Relaxed structures: P63/mmc AuSn(10-10) on P63/mmc PtSn(10-10)

1 cell of AuSn(10-10) on 1 of PtSn(10-10), with [1-210] along [1-210]; the film is strained by −2.1% and −4.8% in the plane and +4.7% along its normal. The learned potential PET-MAD placed the film on the substrate, for up to three pairs of terminations. DFT then relaxed up to 6 Å on each side of the interface, with the rest of the substrate held and the rest of the film rigid, and the same atoms of each slab alone.

The interface (8 Au, 8 Pt and 16 Sn atoms), relaxed in r2SCAN+rVV10:
32
Lattice="4.1281 0 0 0 5.4663 0 0 0 43.2" pbc="T T F"
Sn 4.127 1.37 7.391
Pt 2.061 2.757 8.447
Pt 2.06 5.452 8.45
Sn 4.127 4.101 9.584
Sn 2.066 1.369 10.782
Pt 4.127 2.734 11.963
Pt 4.126 5.465 11.961
Sn 2.064 4.1 13.137
Sn 0 1.367 14.329
Pt 2.064 0.002 15.515
Pt 2.064 2.728 15.515
Sn 0.001 4.097 16.69
Sn 2.069 1.364 17.899
Pt 0.005 2.736 19.062
Pt 0.005 5.456 19.06
Sn 2.07 4.095 20.252
Sn 0.017 1.363 21.406
Au 2.083 2.725 22.786
Au 2.082 5.455 22.774
Sn 0.019 4.09 24.168
Sn 2.091 1.351 25.29
Au 0.028 2.717 26.666
Au 0.027 5.452 26.667
Sn 2.092 4.085 28.06
Sn 0.028 1.351 29.174
Au 2.091 2.718 30.581
Au 2.092 5.45 30.581
Sn 0.029 4.085 31.947
Sn 2.099 1.35 33.125
Au 0.035 2.707 34.448
Au 0.035 5.458 34.457
Sn 2.101 4.076 35.793

The strained slab of P63/mmc AuSn(10-10) alone (8 Au and 8 Sn atoms), relaxed in r2SCAN+rVV10:
16
Lattice="4.1281 0 0 0 5.4663 0 0 0 28" pbc="T T F"
Sn 0.041 1.342 6.946
Au 2.105 2.718 8.235
Au 2.104 5.434 8.235
Sn 0.041 4.077 9.516
Sn 2.105 1.343 10.727
Au 0.041 2.719 12.054
Au 0.041 5.434 12.053
Sn 2.104 4.077 13.439
Sn 0.04 1.343 14.553
Au 2.104 2.71 15.96
Au 2.104 5.443 15.96
Sn 0.041 4.077 17.326
Sn 2.111 1.342 18.504
Au 0.047 2.699 19.827
Au 0.047 5.45 19.835
Sn 2.113 4.069 21.172
